Relaxed crystal structures

Pa2CCl2 (R-3m), relaxed in r2SCAN+D4:
{"group": "R-3m", "cell": {"a": 3.615, "c": 28.706}, "sites": [["Pa", "6c", 0, 0, 0.3806], ["C", "3a", 0, 0, 0], ["Cl", "6c", 0, 0, 0.2191]]}

La2TeI2 (R-3m), relaxed in r2SCAN+D4:
{"group": "R-3m", "cell": {"a": 4.537, "c": 33.036}, "sites": [["La", "6c", 0, 0, 0.3869], ["Te", "3a", 0, 0, 0], ["I", "6c", 0, 0, 0.2186]]}

Ta2CS2 (R-3m), relaxed in r2SCAN+D4:
{"group": "R-3m", "cell": {"a": 3.279, "c": 25.982}, "sites": [["Ta", "6c", 0, 0, 0.3787], ["C", "3a", 0, 0, 0], ["S", "6c", 0, 0, 0.2262]]}

Hf2PTe2 (R-3m), relaxed in r2SCAN+D4:
{"group": "R-3m", "cell": {"a": 3.811, "c": 29.859}, "sites": [["Hf", "6c", 0, 0, 0.3809], ["P", "3a", 0, 0, 0], ["Te", "6c", 0, 0, 0.2239]]}

HfTe2 (P-3m1), relaxed in r2SCAN+D4:
{"group": "P-3m1", "cell": {"a": 3.992, "c": 6.844}, "sites": [["Hf", "1a", 0, 0, 0], ["Te", "2d", "1/3", "2/3", 0.2539]]}

ZrTe2 (P-3m1), relaxed in r2SCAN+D4:
{"group": "P-3m1", "cell": {"a": 4.004, "c": 6.813}, "sites": [["Zr", "1a", 0, 0, 0], ["Te", "2d", "1/3", "2/3", 0.2588]]}

TiTe2 (P-3m1), relaxed in r2SCAN+D4:
{"group": "P-3m1", "cell": {"a": 3.786, "c": 6.691}, "sites": [["Ti", "1a", 0, 0, 0], ["Te", "2d", "1/3", "2/3", 0.2536]]}

Y2PI2 (R-3m), relaxed in r2SCAN+D4:
{"group": "R-3m", "cell": {"a": 4.098, "c": 31.867}, "sites": [["Y", "6c", 0, 0, 0.3798], ["P", "3a", 0, 0, 0], ["I", "6c", 0, 0, 0.2228]]}

Y2PI2 (R-3m), relaxed in r2SCAN+rVV10:
{"group": "R-3m", "cell": {"a": 4.09, "c": 31.544}, "sites": [["Y", "6c", 0, 0, 0.3804], ["P", "3a", 0, 0, 0], ["I", "6c", 0, 0, 0.2216]]}

La2TeI2 (R-3m), relaxed in r2SCAN+rVV10:
{"group": "R-3m", "cell": {"a": 4.517, "c": 32.743}, "sites": [["La", "6c", 0, 0, 0.3876], ["Te", "3a", 0, 0, 0], ["I", "6c", 0, 0, 0.2172]]}

BiSc2I2 (R-3m), relaxed in r2SCAN+D4:
{"group": "R-3m", "cell": {"a": 4.171, "c": 31.385}, "sites": [["Bi", "3a", 0, 0, 0], ["Sc", "6c", 0, 0, 0.3862], ["I", "6c", 0, 0, 0.2229]]}

Sc2TeI2 (R-3m), relaxed in r2SCAN+D4:
{"group": "R-3m", "cell": {"a": 4.152, "c": 30.874}, "sites": [["Sc", "6c", 0, 0, 0.3838], ["Te", "3a", 0, 0, 0], ["I", "6c", 0, 0, 0.2241]]}

Hf2PSe2 (R-3m), relaxed in r2SCAN+D4:
{"group": "R-3m", "cell": {"a": 3.704, "c": 28.017}, "sites": [["Hf", "6c", 0, 0, 0.387], ["P", "3a", 0, 0, 0], ["Se", "6c", 0, 0, 0.223]]}

Zr2PTe2 (R-3m), relaxed in r2SCAN+D4:
{"group": "R-3m", "cell": {"a": 3.839, "c": 29.901}, "sites": [["Zr", "6c", 0, 0, 0.3816], ["P", "3a", 0, 0, 0], ["Te", "6c", 0, 0, 0.2223]]}

Ti2PTe2 (R-3m), relaxed in r2SCAN+D4:
{"group": "R-3m", "cell": {"a": 3.638, "c": 29.218}, "sites": [["Ti", "6c", 0, 0, 0.3786], ["P", "3a", 0, 0, 0], ["Te", "6c", 0, 0, 0.2263]]}

Nb2CS2 (R-3m), relaxed in r2SCAN+D4:
{"group": "R-3m", "cell": {"a": 3.284, "c": 25.873}, "sites": [["Nb", "6c", 0, 0, 0.3793], ["C", "3a", 0, 0, 0], ["S", "6c", 0, 0, 0.225]]}

Ti2SbTe2 (R-3m), relaxed in r2SCAN+D4:
{"group": "R-3m", "cell": {"a": 3.848, "c": 29.807}, "sites": [["Ti", "6c", 0, 0, 0.3898], ["Sb", "3a", 0, 0, 0], ["Te", "6c", 0, 0, 0.2215]]}
